Relaxed structures: Fm-3m YB12(100) on Fm-3m Au(100)

4 cells of YB12(100) on 13 of Au(100), with [01-1] along [015]; the film is strained by −1.0% and −1.0% in the plane and +0.5% along its normal. The learned potential PET-MAD placed the film on the substrate, for up to three pairs of terminations. DFT then relaxed up to 6 Å on each side of the interface, with the rest of the substrate held and the rest of the film rigid, and the same atoms of each slab alone.

The interface (78 Au, 144 B and 12 Y atoms), relaxed in r2SCAN+rVV10:
234
Lattice="-8.722 -5.8147 0 5.8147 -8.722 0 0 0 35.84" pbc="T T F"
Au -1.451 -13.089 6.865
Au -4.358 -10.182 6.865
Au -1.451 -10.182 6.865
Au 1.456 -10.182 6.865
Au -7.266 -7.274 6.865
Au -4.358 -7.274 6.865
Au -1.451 -7.274 6.865
Au 1.456 -7.274 6.865
Au 4.364 -7.274 6.865
Au -4.358 -4.367 6.865
Au -1.451 -4.367 6.865
Au 1.456 -4.367 6.865
Au -1.451 -1.46 6.865
Au -2.906 -11.637 8.902
Au 0.001 -11.637 8.902
Au -5.814 -8.729 8.902
Au -2.906 -8.729 8.902
Au 0.001 -8.729 8.902
Au 2.908 -8.729 8.902
Au -5.814 -5.822 8.902
Au -2.906 -5.822 8.902
Au 0.001 -5.822 8.902
Au 2.908 -5.822 8.902
Au -2.906 -2.915 8.902
Au 0.001 -2.915 8.902
Au 0.001 -0.007 8.902
Au -1.447 -13.08 10.969
Au -4.354 -10.173 10.969
Au -1.447 -10.173 10.969
Au 1.46 -10.173 10.969
Au -7.262 -7.265 10.969
Au -4.354 -7.265 10.969
Au -1.447 -7.265 10.969
Au 1.46 -7.265 10.969
Au 4.368 -7.265 10.969
Au -4.354 -4.358 10.969
Au -1.447 -4.358 10.969
Au 1.46 -4.358 10.969
Au -1.447 -1.451 10.969
Au -2.9 -5.81 12.929
Au -0.031 -11.636 12.987
Au -5.828 -8.77 13.021
Au -2.92 -8.791 13.005
Au 0.045 -8.707 12.989
Au -5.891 -5.855 13.024
Au 0.09 -5.767 13.025
Au -2.881 -2.83 13.007
Au 0.025 -2.85 13.021
Au -2.961 -11.699 13.054
Au 5.786 -8.718 13.079
Au 2.974 -8.644 13.053
Au 2.948 -5.809 13.078
Au -4.372 -7.362 14.939
Au -1.413 -7.215 14.876
Au -4.391 -4.408 14.876
Au -1.431 -4.259 14.94
Au -1.493 -10.241 14.979
Au 1.504 -10.104 14.981
Au -1.611 -13.163 15.144
Au 1.625 -7.18 15.144
Au -4.346 -10.341 15.225
Au -7.31 -7.322 15.171
Au 1.505 -4.296 15.171
Au -1.46 -1.282 15.228
Au 4.369 -7.265 15.729
Au 0.093 -11.657 16.888
Au -0.082 -8.689 16.885
Au -2.902 -5.812 16.881
Au -2.746 -8.607 16.981
Au -5.648 -5.902 17.027
Au -0.155 -5.723 17.023
Au -3.059 -3.018 16.981
Au -5.646 -8.63 17.263
Au -0.158 -2.996 17.269
Au 2.892 -5.563 17.544
Au 0.021 -0.248 17.546
Au -2.541 -11.654 17.56
Au 2.552 -8.685 17.565
B -0.593 -12.274 18.855
B 0.597 -8.076 18.854
B -6.914 -6.498 18.892
B 1.107 -5.129 18.894
B -4.087 -10.97 18.952
B 2.817 -10.627 18.983
B -2.811 -9.721 18.985
B 4.094 -9.379 18.955
B -3.394 -8.049 18.953
B -2.414 -3.579 18.951
B -1.722 -13.596 19.121
B -4.551 -9.305 19.119
B 1.73 -6.754 19.12
B -0.02 -6.424 19.082
B -5.788 -5.205 19.085
B -1.258 -2.322 19.122
B -0.182 -11.085 19.976
B 0.19 -9.264 19.979
B -7.078 -7.783 19.99
B -3.112 -6.735 19.95
B -2.695 -4.892 19.951
B 1.269 -3.843 19.988
B -4.202 -12.151 20.129
B 4.21 -8.197 20.131
B 1.444 -10.473 20.16
B -1.436 -9.879 20.162
B -5.865 -9 20.245
B -1.46 -6.14 20.156
B -4.347 -5.489 20.16
B 0.056 -2.628 20.249
B -2.946 -13.32 20.334
B 2.953 -7.028 20.336
B 0.994 -11.639 21.414
B -1.465 -11.125 21.431
B 1.471 -9.226 21.431
B -0.983 -8.708 21.415
B -5.821 -7.703 21.429
B -1.947 -7.29 21.414
B -4.381 -6.768 21.415
B -1.429 -4.861 21.414
B 2.401 -4.387 21.447
B -3.857 -4.334 21.415
B 0.01 -3.925 21.429
B 0.52 -1.423 21.449
B -2.899 -12.04 21.484
Y -3.642 -9.457 21.532
B 5.358 -8.75 21.48
B 2.903 -8.308 21.485
Y 0.73 -6.552 21.543
B 3.379 -5.782 21.481
Y -6.536 -5.071 21.543
Y -2.163 -2.163 21.532
B -3.139 -13.315 22.735
B -4.114 -11.832 22.728
B -0.246 -11.444 22.674
B 1.189 -10.418 22.747
B -1.182 -9.928 22.744
B -6.051 -8.956 22.718
B 0.252 -8.912 22.68
B 4.12 -8.525 22.721
B -7.012 -7.477 22.713
B -3.164 -7.08 22.675
B 3.147 -7.032 22.733
B -1.711 -6.058 22.731
B -4.097 -5.567 22.729
B -2.645 -4.554 22.681
B 1.203 -4.16 22.705
B 0.243 -2.669 22.715
B -1.952 -13.569 23.943
B -0.478 -12.586 23.94
B -3.88 -10.685 23.942
B 2.409 -10.662 23.943
B -2.404 -9.701 23.94
B 3.883 -9.678 23.94
B -4.859 -9.208 23.943
B -3.386 -8.225 23.94
B 0.481 -7.778 23.942
B 1.957 -6.794 23.94
B -6.787 -6.324 23.942
B -0.498 -6.301 23.943
B -5.311 -5.34 23.94
B 0.975 -5.317 23.94
B -2.426 -3.417 23.942
B -0.95 -2.433 23.94
B -1.677 -12.35 25.215
B -2.602 -10.918 25.191
B -5.144 -10.411 25.192
Y 0.001 -10.192 25.211
B 2.684 -9.442 25.215
B -2.188 -8.468 25.215
B -4.584 -7.989 25.215
B 1.759 -8.011 25.191
B -0.783 -7.504 25.192
Y 4.362 -7.284 25.211
B -5.51 -6.558 25.191
B -8.052 -6.05 25.192
Y -2.906 -5.831 25.211
B 2.173 -5.561 25.215
B -0.223 -5.081 25.215
B -5.095 -4.107 25.215
B -1.149 -3.65 25.191
B -3.691 -3.143 25.192
Y 1.455 -2.923 25.211
B -0.734 -1.2 25.215
B -3.887 -10.727 26.368
B 0.475 -7.82 26.368
B -6.794 -6.366 26.368
B -2.433 -3.459 26.368
B -1.935 -13.594 26.489
B -0.481 -12.594 26.513
B 2.426 -10.687 26.489
B -2.429 -9.716 26.488
B 3.88 -9.687 26.513
B -4.843 -9.233 26.489
B -3.388 -8.233 26.513
B 1.932 -6.809 26.488
B -0.482 -6.326 26.489
B -5.337 -5.355 26.488
B 0.973 -5.325 26.513
B -0.976 -2.448 26.488
B -4.128 -11.932 27.541
B 0.233 -9.024 27.541
B -7.035 -7.571 27.541
B -2.674 -4.663 27.541
B -3.08 -13.339 27.765
B -0.264 -11.517 27.845
B 1.281 -10.432 27.765
B -1.273 -9.923 27.765
B -5.988 -8.978 27.765
B 4.097 -8.61 27.845
B -3.171 -7.156 27.845
B 3.088 -7.016 27.765
B -1.627 -6.071 27.765
B -4.181 -5.562 27.765
B 1.19 -4.249 27.845
B 0.181 -2.655 27.765
B -1.726 -11.216 28.751
B 2.635 -8.309 28.751
B -1.708 -7.443 28.75
B -4.634 -6.855 28.751
B 2.653 -4.535 28.75
B -0.273 -3.948 28.751
B -4.615 -3.082 28.75
B -0.254 -0.174 28.75
Y -3.628 -9.433 28.863
Y 0.733 -6.525 28.863
Y -6.535 -5.072 28.863
Y -2.174 -2.164 28.863
B -3.209 -12.01 28.997
B 1.152 -9.102 28.997
B -0.647 -8.746 28.997
B -6.117 -7.649 28.997
B 3.714 -5.839 28.997
B -1.756 -4.741 28.997
B -3.554 -4.385 28.997
B 0.806 -1.478 28.997

The strained slab of Fm-3m YB12(100) alone (144 B and 12 Y atoms), relaxed in r2SCAN+rVV10:
156
Lattice="-8.722 -5.8147 0 5.8147 -8.722 0 0 0 23.04" pbc="T T F"
B -2.099 -13.54 6.582
B 2.262 -10.633 6.582
B -3.797 -10.273 6.554
B -2.26 -9.728 6.583
B -5.007 -9.179 6.582
B -3.468 -8.627 6.571
B 0.564 -7.365 6.554
B 2.101 -6.821 6.583
B -0.645 -6.272 6.582
B -6.705 -5.912 6.554
B 0.893 -5.72 6.571
B -5.168 -5.367 6.583
B -6.376 -4.267 6.571
B -2.344 -3.004 6.554
B -0.807 -2.46 6.583
B -2.015 -1.359 6.571
B -3.447 -13.265 7.442
B 0.914 -10.358 7.441
B -0.911 -9.993 7.442
B -6.354 -8.904 7.441
B 3.45 -7.086 7.442
B -1.993 -5.997 7.441
B -3.818 -5.632 7.442
B 0.543 -2.725 7.442
B -4.073 -11.655 7.602
B -0.283 -11.604 7.611
B 0.287 -8.748 7.602
B 4.078 -8.696 7.611
B -6.981 -7.294 7.601
B -3.191 -7.242 7.611
B -2.62 -4.386 7.602
B 1.17 -4.335 7.611
B -2.906 -12.098 8.877
B 0.977 -11.64 8.877
B -1.461 -11.154 8.877
B 1.455 -9.191 8.877
B -0.96 -8.707 8.877
B 5.338 -8.733 8.877
B 2.9 -8.247 8.876
B -5.814 -7.737 8.877
B -1.93 -7.279 8.877
B -4.369 -6.793 8.877
B 3.401 -5.8 8.877
B -1.453 -4.83 8.877
B 2.431 -4.372 8.877
B -3.868 -4.346 8.877
B -0.008 -3.886 8.877
B 0.494 -1.439 8.877
Y -3.631 -9.444 9.082
Y 0.73 -6.537 9.082
Y -6.539 -5.083 9.082
Y -2.178 -2.176 9.082
B -3.098 -13.335 10.143
B 1.263 -10.428 10.143
B -1.259 -9.924 10.142
B -6.005 -8.974 10.143
B 3.102 -7.016 10.142
B -1.644 -6.067 10.143
B -4.166 -5.563 10.142
B 0.195 -2.655 10.142
B -4.121 -11.892 10.21
B -0.238 -11.376 10.198
B 0.24 -8.985 10.21
B 4.123 -8.469 10.198
B -7.029 -7.531 10.211
B -3.145 -7.015 10.198
B -2.668 -4.623 10.21
B 1.216 -4.107 10.198
B -1.954 -13.57 11.406
B -0.48 -12.587 11.403
B -3.881 -10.686 11.406
B 2.407 -10.663 11.406
B -2.406 -9.702 11.404
B 3.881 -9.679 11.403
B -4.861 -9.209 11.406
B -3.387 -8.225 11.403
B 0.48 -7.779 11.406
B 1.955 -6.795 11.404
B -6.789 -6.325 11.406
B -0.5 -6.302 11.406
B -5.313 -5.341 11.404
B 0.974 -5.318 11.403
B -2.427 -3.417 11.406
B -0.952 -2.434 11.404
B -1.679 -12.351 12.679
B -2.604 -10.919 12.655
B -5.146 -10.412 12.656
Y -0.001 -10.193 12.675
B 2.682 -9.443 12.679
B -2.189 -8.469 12.678
B -4.586 -7.99 12.679
B 1.757 -8.012 12.655
B -0.785 -7.505 12.656
Y 4.361 -7.285 12.675
B -5.511 -6.558 12.655
B -8.053 -6.051 12.656
Y -2.908 -5.832 12.675
B 2.172 -5.561 12.678
B -0.225 -5.082 12.679
B -5.097 -4.108 12.678
B -1.15 -3.651 12.655
B -3.692 -3.144 12.656
Y 1.453 -2.924 12.675
B -0.736 -1.2 12.678
B -3.888 -10.728 13.832
B 0.473 -7.821 13.832
B -6.796 -6.367 13.832
B -2.435 -3.459 13.832
B -1.937 -13.595 13.953
B -0.482 -12.595 13.977
B 2.424 -10.688 13.953
B -2.431 -9.717 13.952
B 3.879 -9.688 13.977
B -4.844 -9.234 13.953
B -3.39 -8.234 13.977
B 1.93 -6.81 13.952
B -0.483 -6.327 13.953
B -5.338 -5.356 13.952
B 0.971 -5.326 13.977
B -0.977 -2.449 13.952
B -4.13 -11.932 15.004
B 0.231 -9.025 15.004
B -7.037 -7.572 15.004
B -2.676 -4.664 15.004
B -3.082 -13.34 15.229
B 1.279 -10.433 15.229
B -1.275 -9.924 15.228
B -5.989 -8.979 15.229
B 3.086 -7.017 15.228
B -1.628 -6.072 15.229
B -4.182 -5.563 15.228
B 0.179 -2.656 15.228
B -0.265 -11.518 15.308
B 4.096 -8.611 15.308
B -3.173 -7.157 15.308
B 1.188 -4.25 15.308
B -1.728 -11.217 16.215
B 2.633 -8.31 16.215
B -1.709 -7.444 16.214
B -4.636 -6.856 16.215
B 2.652 -4.536 16.214
B -0.275 -3.949 16.215
B -4.617 -3.083 16.214
B -0.256 -0.175 16.214
Y -3.63 -9.434 16.327
Y 0.731 -6.526 16.327
Y -6.537 -5.073 16.327
Y -2.176 -2.165 16.327
B -3.211 -12.011 16.46
B 1.15 -9.103 16.46
B -0.649 -8.747 16.461
B -6.118 -7.65 16.46
B 3.712 -5.84 16.461
B -1.757 -4.742 16.46
B -3.556 -4.386 16.461
B 0.805 -1.479 16.461

The interface (78 Au, 144 B and 12 Y atoms), relaxed in r2SCAN+rVV10:
234
Lattice="-8.722 -5.8147 0 5.8147 -8.722 0 0 0 35.84" pbc="T T F"
Au -1.451 -13.089 6.732
Au -4.358 -10.182 6.732
Au -1.451 -10.182 6.732
Au 1.456 -10.182 6.732
Au -7.266 -7.274 6.732
Au -4.358 -7.274 6.732
Au -1.451 -7.274 6.732
Au 1.456 -7.274 6.732
Au 4.364 -7.274 6.732
Au -4.358 -4.367 6.732
Au -1.451 -4.367 6.732
Au 1.456 -4.367 6.732
Au -1.451 -1.46 6.732
Au -2.906 -11.637 8.769
Au 0.001 -11.637 8.769
Au -5.814 -8.729 8.769
Au -2.906 -8.729 8.769
Au 0.001 -8.729 8.769
Au 2.908 -8.729 8.769
Au -5.814 -5.822 8.769
Au -2.906 -5.822 8.769
Au 0.001 -5.822 8.769
Au 2.908 -5.822 8.769
Au -2.906 -2.915 8.769
Au 0.001 -2.915 8.769
Au 0.001 -0.007 8.769
Au -1.447 -13.08 10.837
Au -4.354 -10.173 10.837
Au -1.447 -10.173 10.837
Au 1.46 -10.173 10.837
Au -7.262 -7.265 10.837
Au -4.354 -7.265 10.837
Au -1.447 -7.265 10.837
Au 1.46 -7.265 10.837
Au 4.368 -7.265 10.837
Au -4.354 -4.358 10.837
Au -1.447 -4.358 10.837
Au 1.46 -4.358 10.837
Au -1.447 -1.451 10.837
Au -2.9 -2.902 12.825
Au -2.893 -14.495 12.901
Au -0.054 -11.663 12.866
Au -2.921 -11.625 12.926
Au -5.785 -8.716 12.927
Au -2.9 -8.745 12.925
Au -0.027 -8.717 12.902
Au 2.879 -8.651 12.861
Au -2.865 -5.876 12.86
Au -5.812 -5.847 12.902
Au 0.043 -5.813 12.9
Au 2.915 -5.781 12.925
Au 0.07 -2.864 12.865
Au 1.405 -10.222 14.796
Au -4.298 -4.427 14.802
Au -1.388 -4.306 14.79
Au -1.499 -1.377 14.799
Au -1.512 -13.123 15.011
Au -4.352 -10.17 14.967
Au -1.445 -10.192 15.043
Au -4.334 -7.271 15.037
Au -1.399 -7.341 15
Au 4.351 -7.252 15.032
Au -7.194 -7.218 15.013
Au 1.411 -7.184 15
Au 1.462 -4.335 15.042
Au 2.745 -8.878 16.75
Au 0.201 -11.779 16.754
Au -2.723 -5.642 16.753
Au -0.187 -2.75 16.752
Au -2.901 -11.542 17.134
Au -5.803 -8.8 17.135
Au -2.978 -8.721 17.135
Au 2.996 -5.806 17.134
Au -2.829 -14.432 17.337
Au -0.094 -8.641 17.346
Au -5.882 -5.911 17.338
Au 0.112 -5.88 17.346
Au -2.9 -2.899 17.667
B -2.493 -13.132 19.262
B -3.338 -11.682 19.322
B 1.99 -10.22 19.33
B -2.837 -9.159 19.325
B 0.997 -8.815 19.282
B -5.369 -8.656 19.322
B -1.395 -8.306 19.261
B -6.214 -7.206 19.262
B 1.41 -6.217 19.262
B -0.983 -5.708 19.282
B 2.852 -5.364 19.325
B -5.701 -4.835 19.287
B -1.977 -4.302 19.329
B -4.303 -3.829 19.33
B -1.498 -1.973 19.33
B -0.1 -0.968 19.287
Y -0.721 -10.904 19.365
Y 3.647 -7.984 19.364
Y -3.633 -6.54 19.364
Y 0.735 -3.619 19.365
B -1.196 -13.281 20.431
B 1.297 -7.519 20.413
B -7.512 -7.057 20.431
B -1.283 -7.003 20.412
B -2.716 -14.296 20.525
B -4.605 -11.405 20.485
B -3.075 -10.429 20.47
B -5.633 -9.909 20.47
B -4.103 -8.933 20.485
B -0.216 -8.482 20.537
B -5.992 -6.042 20.525
B 0.23 -6.041 20.537
B 1.642 -11.372 20.572
B 3.156 -10.396 20.592
B -3.142 -4.127 20.592
B -1.629 -3.152 20.572
B -0.978 -12.147 21.731
B -1.924 -10.651 21.739
B 2.439 -7.74 21.713
B -2.425 -6.784 21.713
B 1.938 -3.873 21.739
B 0.992 -2.378 21.731
B 0.473 -11.132 21.771
B -0.47 -9.629 21.775
B 3.395 -9.229 21.788
B 4.861 -8.229 21.765
B -3.881 -7.789 21.754
B 3.895 -6.735 21.753
B -4.847 -6.295 21.765
B -3.381 -5.296 21.787
B 0.484 -4.895 21.776
B -0.459 -3.392 21.771
B -3.609 -12.81 23.02
B 0.24 -12.378 23.016
B -2.188 -11.879 23.009
Y -4.354 -10.169 22.979
B 0.751 -9.902 23.028
B 4.633 -9.461 23.03
B -1.709 -9.421 23.02
B 2.158 -8.947 23.016
B -6.521 -8.46 23.009
B -2.644 -8.002 23.009
B -5.1 -7.528 23.02
Y 0.007 -7.262 22.986
B 2.659 -6.521 23.008
Y -7.261 -5.808 22.977
B -2.145 -5.577 23.016
B -4.618 -5.062 23.03
B 1.724 -5.102 23.02
B -0.738 -4.621 23.028
Y -2.9 -2.901 23.011
B -0.225 -2.146 23.015
B -0.967 -12.124 24.286
B 0.51 -11.143 24.287
B -1.949 -10.649 24.286
B -0.473 -9.669 24.288
B 3.394 -9.217 24.286
B 4.871 -8.235 24.287
B -3.874 -7.763 24.286
B 2.412 -7.742 24.286
B -2.397 -6.782 24.287
B 3.888 -6.761 24.288
B -4.857 -6.288 24.286
B -3.38 -5.308 24.288
B 0.487 -4.856 24.286
B 1.964 -3.874 24.287
B -0.496 -3.381 24.286
B 0.981 -2.401 24.288
B -2.7 -14.281 25.526
B -1.208 -13.336 25.491
B -4.591 -11.364 25.491
B 1.661 -11.373 25.526
B -3.097 -10.42 25.527
B 3.153 -10.428 25.491
B -5.607 -9.92 25.526
B -4.115 -8.975 25.491
B -0.23 -8.457 25.491
B 1.263 -7.513 25.527
B -7.499 -7.003 25.491
B -1.246 -7.012 25.526
B -6.005 -6.059 25.527
B 0.246 -6.067 25.491
B -3.138 -4.096 25.491
B -1.644 -3.152 25.527
Y -0.72 -10.897 26.618
Y 3.641 -7.99 26.618
Y -3.627 -6.536 26.618
Y 0.734 -3.629 26.618
B -2.429 -13.073 26.799
B -3.373 -11.629 26.797
B 1.931 -10.165 26.799
B -2.885 -9.199 26.797
B -5.337 -8.712 26.799
B 0.988 -8.722 26.797
B -1.459 -8.232 26.798
B -6.281 -7.268 26.797
B 1.476 -6.291 26.797
B -0.976 -5.804 26.799
B 2.902 -5.325 26.798
B -5.793 -4.838 26.797
B -1.92 -4.36 26.797
B -4.366 -3.871 26.798
B -1.431 -1.93 26.797
B -0.005 -0.964 26.798
B -1.163 -13.107 28.044
B -4.639 -11.596 28.045
B 3.199 -10.2 28.044
B -4.07 -8.746 28.044
B -0.278 -8.688 28.045
B -7.546 -7.235 28.045
B 0.291 -5.839 28.044
B -3.185 -4.327 28.045
B -3.437 -10.352 28.223
B -5.266 -9.988 28.226
B 0.924 -7.445 28.223
B -0.905 -7.08 28.226
B -6.344 -5.992 28.223
B -8.173 -5.627 28.226
B -1.983 -3.084 28.223
B -3.812 -2.719 28.226
B -0.887 -11.719 29.075
B 0.667 -11.181 29.107
B -2.105 -10.62 29.11
B -0.552 -10.074 29.069
B 3.474 -8.812 29.075
B 5.028 -8.273 29.107
B 2.256 -7.713 29.11
B -3.794 -7.358 29.075
B 3.809 -7.167 29.069
B -2.24 -6.819 29.107
B -5.012 -6.259 29.11
B -3.459 -5.713 29.069
B 0.567 -4.451 29.075
B 2.121 -3.912 29.107
B -0.651 -3.352 29.11
B 0.902 -2.806 29.069

The strained slab of Fm-3m YB12(100) alone (144 B and 12 Y atoms), relaxed in r2SCAN+rVV10:
156
Lattice="-8.722 -5.8147 0 5.8147 -8.722 0 0 0 23.04" pbc="T T F"
B -3.484 -11.337 6.559
B 2.045 -10.454 6.559
B -3.102 -9.425 6.559
B -5.224 -9 6.559
B 3.116 -5.098 6.559
B -2.03 -4.069 6.559
B -4.153 -3.644 6.559
B -1.648 -2.156 6.559
Y -0.72 -10.896 6.733
Y 3.641 -7.988 6.678
Y -3.627 -6.534 6.678
Y 0.734 -3.627 6.733
B -2.612 -12.754 6.857
B 1.173 -9.037 6.857
B -1.753 -8.452 6.857
B -6.095 -7.584 6.857
B 1.767 -6.07 6.857
B -1.159 -5.486 6.857
B -5.502 -4.617 6.857
B -0.299 -1.184 6.858
B -2.79 -14.261 7.669
B -1.188 -13.239 7.705
B -0.251 -8.552 7.705
B 1.351 -7.53 7.669
B -7.519 -7.098 7.705
B -1.337 -6.993 7.669
B -5.918 -6.077 7.669
B 0.265 -5.971 7.705
B -4.594 -11.37 7.935
B 3.155 -10.421 7.935
B -4.114 -8.968 7.935
B -3.14 -4.101 7.935
B 1.616 -11.363 7.955
B -3.055 -10.428 7.955
B -5.653 -9.909 7.955
B -1.602 -3.16 7.955
B -0.977 -12.182 9.096
B 0.441 -11.127 9.112
B -1.88 -10.663 9.112
B -0.463 -9.609 9.095
B 3.394 -9.225 9.089
B 4.861 -8.232 9.054
B -3.874 -7.771 9.089
B 2.422 -7.744 9.054
B -2.407 -6.778 9.054
B 3.889 -6.751 9.089
B -4.847 -6.29 9.054
B -3.38 -5.298 9.089
B 0.477 -4.913 9.096
B 1.894 -3.859 9.112
B -0.427 -3.395 9.112
B 0.991 -2.341 9.095
B -3.604 -12.836 10.345
B 4.633 -9.449 10.345
B 2.163 -8.955 10.345
B -2.635 -7.995 10.345
B -5.105 -7.501 10.345
Y 0.007 -7.261 10.348
B 2.65 -6.527 10.346
Y -7.261 -5.808 10.348
B -2.15 -5.568 10.345
B -4.618 -5.073 10.346
B 0.244 -12.387 10.357
B -2.183 -11.901 10.357
Y -4.354 -10.169 10.353
B 0.743 -9.889 10.357
B -1.682 -9.404 10.357
B -6.526 -8.436 10.357
B 1.698 -5.118 10.357
B -0.73 -4.633 10.357
Y -2.9 -2.9 10.353
B -0.229 -2.135 10.357
B -0.967 -12.124 11.625
B 0.51 -11.142 11.626
B -1.949 -10.649 11.625
B -0.473 -9.668 11.627
B 3.394 -9.216 11.625
B 4.871 -8.235 11.626
B -3.874 -7.763 11.625
B 2.412 -7.741 11.625
B -2.397 -6.781 11.626
B 3.888 -6.761 11.627
B -4.857 -6.287 11.625
B -3.38 -5.308 11.627
B 0.487 -4.855 11.625
B 1.964 -3.874 11.626
B -0.496 -3.38 11.625
B 0.981 -2.4 11.627
B -1.208 -13.335 12.83
B -4.591 -11.364 12.83
B 3.153 -10.428 12.83
B -4.115 -8.974 12.83
B -0.23 -8.456 12.83
B -7.499 -7.002 12.83
B 0.246 -6.067 12.83
B -3.138 -4.095 12.83
B -2.7 -14.28 12.864
B 1.661 -11.373 12.864
B -3.097 -10.42 12.866
B -5.607 -9.919 12.864
B 1.264 -7.512 12.866
B -1.246 -7.012 12.864
B -6.005 -6.059 12.866
B -1.644 -3.151 12.866
Y -0.72 -10.897 13.957
Y 3.641 -7.99 13.957
Y -3.627 -6.536 13.957
Y 0.734 -3.629 13.957
B -2.429 -13.072 14.138
B -3.373 -11.629 14.136
B 1.931 -10.165 14.138
B -2.885 -9.198 14.136
B -5.337 -8.711 14.138
B 0.988 -8.721 14.136
B -1.459 -8.232 14.137
B -6.281 -7.268 14.136
B 1.476 -6.291 14.136
B -0.976 -5.804 14.138
B 2.902 -5.324 14.137
B -5.793 -4.837 14.136
B -1.92 -4.36 14.136
B -4.366 -3.871 14.137
B -1.431 -1.93 14.136
B -0.005 -0.964 14.137
B -1.163 -13.107 15.383
B -4.639 -11.595 15.384
B 3.199 -10.2 15.383
B -4.07 -8.746 15.383
B -0.278 -8.688 15.384
B -7.546 -7.234 15.384
B 0.291 -5.838 15.383
B -3.185 -4.327 15.384
B -3.437 -10.352 15.562
B -5.266 -9.987 15.564
B 0.924 -7.445 15.562
B -0.905 -7.08 15.564
B -6.344 -5.991 15.562
B -8.173 -5.626 15.564
B -1.983 -3.084 15.562
B -3.812 -2.719 15.564
B -0.887 -11.719 16.414
B 0.667 -11.18 16.446
B -2.105 -10.62 16.448
B -0.552 -10.074 16.408
B 3.474 -8.812 16.414
B 5.028 -8.273 16.446
B 2.256 -7.712 16.448
B -3.794 -7.358 16.414
B 3.809 -7.167 16.408
B -2.24 -6.819 16.446
B -5.012 -6.259 16.448
B -3.459 -5.713 16.408
B 0.567 -4.451 16.414
B 2.121 -3.912 16.446
B -0.651 -3.351 16.448
B 0.902 -2.805 16.408
